Relaxed structures from a DFT study of an adlayer of NH2 on Al-terminated γ-TiAl(110)

They can include metastable forms and reference structures, such as a clean host or a free molecule. Learned potentials proposed many of the starting structures, and made any amorphous part.

A slab (Al48H48N24Ti36), relaxed in rev-vdW-DF2 with the first 48 atoms held:
156
Lattice="12.1905 0 0 -4.0635 11.2331 0 0 0 25" pbc="T T F"
Al 0 1.404 6
Al 4.064 1.404 6
Al 8.127 1.404 6
Al 0 4.212 6
Al 4.064 4.212 6
Al 8.127 4.212 6
Al 0 7.021 6
Al 4.064 7.021 6
Al 8.127 7.021 6
Al 0 9.829 6
Al 4.064 9.829 6
Al 8.127 9.829 6
Ti 2.032 0 7.404
Ti 6.095 0 7.404
Ti 10.159 0 7.404
Ti 2.032 2.808 7.404
Ti 6.095 2.808 7.404
Ti 10.159 2.808 7.404
Ti -2.032 5.617 7.404
Ti 2.032 5.617 7.404
Ti 6.095 5.617 7.404
Ti -2.032 8.425 7.404
Ti 2.032 8.425 7.404
Ti 6.095 8.425 7.404
Al 0 1.404 8.808
Al 4.064 1.404 8.808
Al 8.127 1.404 8.808
Al 0 4.212 8.808
Al 4.064 4.212 8.808
Al 8.127 4.212 8.808
Al 0 7.021 8.808
Al 4.064 7.021 8.808
Al 8.127 7.021 8.808
Al 0 9.829 8.808
Al 4.064 9.829 8.808
Al 8.127 9.829 8.808
Ti 2.032 0 10.212
Ti 6.095 0 10.212
Ti 10.159 0 10.212
Ti 2.032 2.808 10.212
Ti 6.095 2.808 10.212
Ti 10.159 2.808 10.212
Ti -2.032 5.617 10.212
Ti 2.032 5.617 10.212
Ti 6.095 5.617 10.212
Ti -2.032 8.425 10.212
Ti 2.032 8.425 10.212
Ti 6.095 8.425 10.212
Al -0.019 1.408 11.613
Al 4.045 1.408 11.613
Al 8.108 1.408 11.613
Al -0.019 4.217 11.613
Al 4.045 4.216 11.613
Al 8.109 4.216 11.613
Al -0.019 7.025 11.613
Al 4.045 7.025 11.613
Al 8.108 7.025 11.613
Al -0.019 9.833 11.613
Al 4.045 9.833 11.613
Al 8.108 9.833 11.613
Ti 2.084 0.012 13.001
Ti 6.149 0.012 13.001
Ti 10.211 0.012 13.001
Ti 2.084 2.82 13.001
Ti 6.148 2.82 13.002
Ti 10.211 2.821 13.002
Ti -1.979 5.629 13.001
Ti 2.085 5.628 13.001
Ti 6.149 5.628 13.001
Ti -1.979 8.437 13.001
Ti 2.085 8.437 13.001
Ti 6.147 8.437 13.002
Al 3.772 1.293 14.65
Al 3.772 4.101 14.65
Al 7.836 6.909 14.649
Al -0.291 1.292 14.65
Al 7.836 1.293 14.651
Al -0.291 4.101 14.652
Al 7.836 4.102 14.651
Al -0.292 6.91 14.65
Al 3.772 6.909 14.651
Al -0.291 9.718 14.65
Al 3.773 9.718 14.651
Al 7.836 9.717 14.65
N 1.642 1.336 14.764
N 5.706 1.336 14.767
N 9.77 1.337 14.766
N 1.642 4.144 14.766
N 5.705 4.144 14.764
N 9.769 4.145 14.767
N -2.421 6.953 14.764
N 1.642 6.953 14.765
N 5.705 6.952 14.766
N -2.421 9.761 14.766
N 1.642 9.761 14.766
N 5.706 9.761 14.767
H 1.571 2.357 14.952
H 5.637 2.357 14.955
H 9.701 2.357 14.954
H 1.574 5.165 14.954
H 5.633 5.165 14.951
H 9.702 5.166 14.955
H -2.493 7.973 14.952
H 1.573 7.974 14.952
H 5.636 7.973 14.955
H -2.491 10.781 14.955
H 1.573 10.782 14.953
H 5.637 10.782 14.954
H 1.987 1.076 15.738
H 6.049 1.074 15.739
H 10.114 1.076 15.739
H 1.987 3.883 15.739
H 6.05 3.885 15.738
H 10.112 3.884 15.74
H -2.076 6.693 15.738
H 1.986 6.693 15.739
H 6.05 6.691 15.738
H -2.078 9.499 15.739
H 1.987 9.5 15.738
H 6.05 9.5 15.739
N 3.519 1.344 16.563
N 7.586 1.345 16.564
N 11.649 1.344 16.563
N -0.543 4.153 16.564
N 3.521 4.152 16.562
N 7.581 4.153 16.564
N -0.545 6.961 16.563
N 3.519 6.962 16.563
N 7.586 6.961 16.562
N -0.543 9.769 16.564
N 3.52 9.769 16.563
N 7.584 9.769 16.563
H 3.226 2.262 16.922
H 7.289 2.26 16.924
H 11.355 2.261 16.923
H -0.839 5.069 16.924
H 3.226 5.069 16.922
H 7.29 5.071 16.922
H -0.837 7.879 16.922
H 3.224 7.878 16.922
H 7.291 7.878 16.922
H -0.839 10.685 16.923
H 3.227 10.687 16.922
H 7.29 10.686 16.923
H 0.229 1.033 17.161
H 4.289 1.034 17.162
H 8.357 1.036 17.162
H 0.229 3.844 17.163
H 4.294 3.844 17.161
H 8.351 3.84 17.163
H 0.225 6.649 17.162
H 4.29 6.652 17.162
H 8.358 6.652 17.16
H 0.229 9.461 17.162
H 4.29 9.459 17.162
H 8.355 9.459 17.161
